Relaxed structures: P-3m1 Ge2Sb2Te5(0001) on P4/nmm NaMgAs(001)

6 cells of Ge2Sb2Te5(0001) on 5 of NaMgAs(001), with [11-20] along [100]; the film is strained by +2.9% and −1.0% in the plane and −0.6% along its normal. The learned potential PET-MAD placed the film on the substrate, for up to three pairs of terminations. DFT then relaxed up to 6 Å on each side of the interface, with the rest of the substrate held and the rest of the film rigid, and the same atoms of each slab alone.

The interface (30 As, 24 Ge, 30 Mg, 30 Na, 24 Sb and 60 Te atoms), relaxed in r2SCAN+rVV10:
198
Lattice="4.3654 0 0 0 21.8269 0 0 0 67.2" pbc="T T F"
Na 4.359 2.186 6.979
Na 4.359 6.552 6.979
Na 4.359 10.917 6.979
Na 4.359 15.283 6.979
Na 4.359 19.648 6.979
As 2.172 0.003 7.899
As 2.172 4.369 7.899
As 2.172 8.734 7.899
As 2.172 13.099 7.899
As 2.172 17.465 7.899
Mg 4.353 -0.001 9.457
Mg 2.173 2.184 9.459
Mg 4.353 4.365 9.457
Mg 2.173 6.549 9.459
Mg 4.353 8.73 9.457
Mg 2.173 10.915 9.459
Mg 4.353 13.095 9.457
Mg 2.173 15.28 9.459
Mg 4.353 17.461 9.457
Mg 2.173 19.646 9.459
As 4.358 2.185 10.987
As 4.358 6.55 10.987
As 4.358 10.916 10.987
As 4.358 15.281 10.987
As 4.358 19.646 10.987
Na 2.183 0 12.001
Na 2.183 4.365 12.001
Na 2.183 8.731 12.001
Na 2.183 13.096 12.001
Na 2.183 17.462 12.001
Na 0 2.183 13.91
Na 0 6.548 13.91
Na 0 10.913 13.91
Na 0 15.279 13.91
Na 0 19.644 13.91
As 2.183 0 14.955
As 2.183 4.365 14.955
As 2.183 8.731 14.955
As 2.183 13.096 14.955
As 2.183 17.462 14.955
Mg 0 0 16.498
Mg 2.183 2.183 16.498
Mg 0 4.365 16.498
Mg 2.183 6.548 16.498
Mg 0 8.731 16.498
Mg 2.183 10.913 16.498
Mg 0 13.096 16.498
Mg 2.183 15.279 16.498
Mg 0 17.462 16.498
Mg 2.183 19.644 16.498
As 0 2.183 18.041
As 0 6.548 18.041
As 0 10.913 18.041
As 0 15.279 18.041
As 0 19.644 18.041
Na 2.183 0 19.085
Na 2.183 4.365 19.085
Na 2.183 8.731 19.085
Na 2.183 13.096 19.085
Na 2.183 17.462 19.085
Na 0 2.183 20.994
Na 0 6.548 20.994
Na 0 10.913 20.994
Na 0 15.279 20.994
Na 0 19.644 20.994
As 2.209 4.358 22.025
As 2.156 8.73 22.025
As 2.201 13.101 22.025
As 2.18 17.463 22.03
As 2.179 21.823 22.03
Mg 4.359 0.003 23.58
Mg 2.203 2.176 23.585
Mg 0.032 4.362 23.569
Mg 2.18 6.542 23.579
Mg 4.333 8.731 23.565
Mg 2.173 10.918 23.58
Mg 0.022 13.094 23.571
Mg 2.199 15.281 23.576
Mg 4.362 17.458 23.578
Mg 2.169 19.644 23.571
As 0.032 2.178 25.129
As 4.359 6.545 25.121
As 4.349 10.916 25.121
As 0.029 15.28 25.126
As 4.339 19.641 25.13
Na 2.38 4.321 26.148
Na 1.972 8.737 26.118
Na 2.337 13.165 26.168
Na 2.14 17.495 26.191
Na 2.094 21.737 26.2
Te 1.058 19.487 28.841
Te 3.256 1.327 28.892
Te 1.018 4.966 28.909
Te 3.288 8.61 28.945
Te 1.038 12.213 28.905
Te 3.241 15.855 28.881
Sb 0.991 0.098 30.587
Sb 3.057 3.748 30.634
Sb 1.008 7.385 30.621
Sb 3.082 11.044 30.645
Sb 0.995 14.673 30.591
Sb 3.081 18.31 30.608
Te 1.045 2.583 32.584
Te 3.245 6.236 32.578
Te 1.057 9.879 32.587
Te 3.231 13.534 32.593
Te 1.065 17.159 32.596
Te 3.23 20.789 32.597
Ge 3.043 1.424 34.275
Ge 0.86 5.062 34.275
Ge 3.043 8.7 34.275
Ge 0.86 12.337 34.275
Ge 3.043 15.975 34.275
Ge 0.86 19.613 34.275
Te 1.045 0.204 35.985
Te 3.228 3.842 35.985
Te 1.045 7.48 35.985
Te 3.228 11.118 35.985
Te 1.045 14.756 35.985
Te 3.228 18.393 35.985
Ge 0.859 2.638 37.706
Ge 3.042 6.276 37.706
Ge 0.859 9.914 37.706
Ge 3.042 13.551 37.706
Ge 0.859 17.189 37.706
Ge 3.042 20.827 37.706
Te 3.2 1.429 39.354
Te 1.017 5.067 39.354
Te 3.2 8.704 39.354
Te 1.017 12.342 39.354
Te 3.2 15.98 39.354
Te 1.017 19.618 39.354
Sb 0.904 0.236 41.369
Sb 3.087 3.873 41.369
Sb 0.904 7.511 41.369
Sb 3.087 11.149 41.369
Sb 0.904 14.787 41.369
Sb 3.087 18.425 41.369
Te 1 2.669 43.054
Te 3.183 6.307 43.054
Te 1 9.945 43.054
Te 3.183 13.583 43.054
Te 1 17.221 43.054
Te 3.183 20.858 43.054
Te 3.184 1.368 46.14
Te 1.001 5.006 46.14
Te 3.184 8.643 46.14
Te 1.001 12.281 46.14
Te 3.184 15.919 46.14
Te 1.001 19.557 46.14
Sb 0.906 0.18 47.827
Sb 3.088 3.818 47.827
Sb 0.906 7.455 47.827
Sb 3.088 11.093 47.827
Sb 0.906 14.731 47.827
Sb 3.088 18.369 47.827
Te 1.019 2.615 49.844
Te 3.202 6.253 49.844
Te 1.019 9.891 49.844
Te 3.202 13.528 49.844
Te 1.019 17.166 49.844
Te 3.202 20.804 49.844
Ge 3.043 1.424 51.493
Ge 0.86 5.062 51.493
Ge 3.043 8.7 51.493
Ge 0.86 12.337 51.493
Ge 3.043 15.975 51.493
Ge 0.86 19.613 51.493
Te 1.045 0.204 53.204
Te 3.228 3.842 53.204
Te 1.045 7.48 53.204
Te 3.228 11.118 53.204
Te 1.045 14.756 53.204
Te 3.228 18.393 53.204
Ge 0.859 2.638 54.925
Ge 3.042 6.276 54.925
Ge 0.859 9.914 54.925
Ge 3.042 13.551 54.925
Ge 0.859 17.189 54.925
Ge 3.042 20.827 54.925
Te 3.212 1.459 56.581
Te 1.029 5.097 56.581
Te 3.212 8.735 56.581
Te 1.029 12.373 56.581
Te 3.212 16.01 56.581
Te 1.029 19.648 56.581
Sb 0.921 0.294 58.577
Sb 3.104 3.932 58.577
Sb 0.921 7.57 58.577
Sb 3.104 11.207 58.577
Sb 0.921 14.845 58.577
Sb 3.104 18.483 58.577
Te 1.026 2.742 60.263
Te 3.209 6.38 60.263
Te 1.026 10.018 60.263
Te 3.209 13.655 60.263
Te 1.026 17.293 60.263
Te 3.209 20.931 60.263

The strained slab of P-3m1 Ge2Sb2Te5(0001) alone (24 Ge, 24 Sb and 60 Te atoms), relaxed in r2SCAN+rVV10:
108
Lattice="4.3654 0 0 0 21.8269 0 0 0 44.8" pbc="T T F"
Te 3.262 1.324 6.714
Te 1.08 4.961 6.714
Te 3.262 8.6 6.714
Te 1.079 12.237 6.713
Te 3.262 15.875 6.714
Te 1.079 19.513 6.715
Sb 0.951 0.122 8.407
Sb 3.134 3.759 8.407
Sb 0.951 7.397 8.407
Sb 3.134 11.035 8.407
Sb 0.951 14.672 8.407
Sb 3.134 18.31 8.407
Te 1.081 2.612 10.402
Te 3.263 6.249 10.402
Te 1.081 9.887 10.402
Te 3.263 13.525 10.403
Te 1.08 17.162 10.403
Te 3.263 20.8 10.402
Ge 3.069 1.432 12.081
Ge 0.886 5.069 12.081
Ge 3.069 8.707 12.081
Ge 0.886 12.345 12.081
Ge 3.069 15.983 12.081
Ge 0.886 19.621 12.081
Te 1.071 0.212 13.791
Te 3.254 3.85 13.791
Te 1.071 7.488 13.791
Te 3.254 11.126 13.791
Te 1.071 14.763 13.791
Te 3.254 18.401 13.791
Ge 0.885 2.646 15.512
Ge 3.068 6.284 15.512
Ge 0.885 9.921 15.512
Ge 3.068 13.559 15.512
Ge 0.885 17.197 15.512
Ge 3.068 20.835 15.512
Te 3.226 1.437 17.16
Te 1.043 5.074 17.16
Te 3.226 8.712 17.16
Te 1.043 12.35 17.16
Te 3.226 15.988 17.16
Te 1.043 19.626 17.16
Sb 0.93 0.243 19.175
Sb 3.113 3.881 19.175
Sb 0.93 7.519 19.175
Sb 3.113 11.157 19.175
Sb 0.93 14.794 19.175
Sb 3.113 18.432 19.175
Te 1.026 2.677 20.859
Te 3.209 6.315 20.859
Te 1.026 9.953 20.859
Te 3.209 13.59 20.859
Te 1.026 17.228 20.859
Te 3.209 20.866 20.859
Te 3.21 1.376 23.945
Te 1.027 5.013 23.945
Te 3.21 8.651 23.945
Te 1.027 12.289 23.945
Te 3.21 15.927 23.945
Te 1.027 19.565 23.945
Sb 0.932 0.188 25.632
Sb 3.114 3.825 25.632
Sb 0.932 7.463 25.632
Sb 3.114 11.101 25.632
Sb 0.932 14.739 25.632
Sb 3.114 18.377 25.632
Te 1.045 2.623 27.649
Te 3.228 6.261 27.649
Te 1.045 9.898 27.649
Te 3.228 13.536 27.649
Te 1.045 17.174 27.649
Te 3.228 20.812 27.649
Ge 3.069 1.432 29.299
Ge 0.886 5.069 29.299
Ge 3.069 8.707 29.299
Ge 0.886 12.345 29.299
Ge 3.069 15.983 29.299
Ge 0.886 19.621 29.299
Te 1.071 0.212 31.01
Te 3.254 3.85 31.01
Te 1.071 7.488 31.01
Te 3.254 11.126 31.01
Te 1.071 14.763 31.01
Te 3.254 18.401 31.01
Ge 0.885 2.646 32.731
Ge 3.068 6.284 32.731
Ge 0.885 9.921 32.731
Ge 3.068 13.559 32.731
Ge 0.885 17.197 32.731
Ge 3.068 20.835 32.731
Te 3.237 1.467 34.386
Te 1.055 5.105 34.386
Te 3.237 8.742 34.386
Te 1.055 12.38 34.386
Te 3.237 16.018 34.386
Te 1.055 19.656 34.386
Sb 0.947 0.302 36.383
Sb 3.13 3.939 36.383
Sb 0.947 7.577 36.383
Sb 3.13 11.215 36.383
Sb 0.947 14.853 36.383
Sb 3.13 18.491 36.383
Te 1.052 2.75 38.069
Te 3.235 6.388 38.069
Te 1.052 10.025 38.069
Te 3.235 13.663 38.069
Te 1.052 17.301 38.069
Te 3.235 20.939 38.069
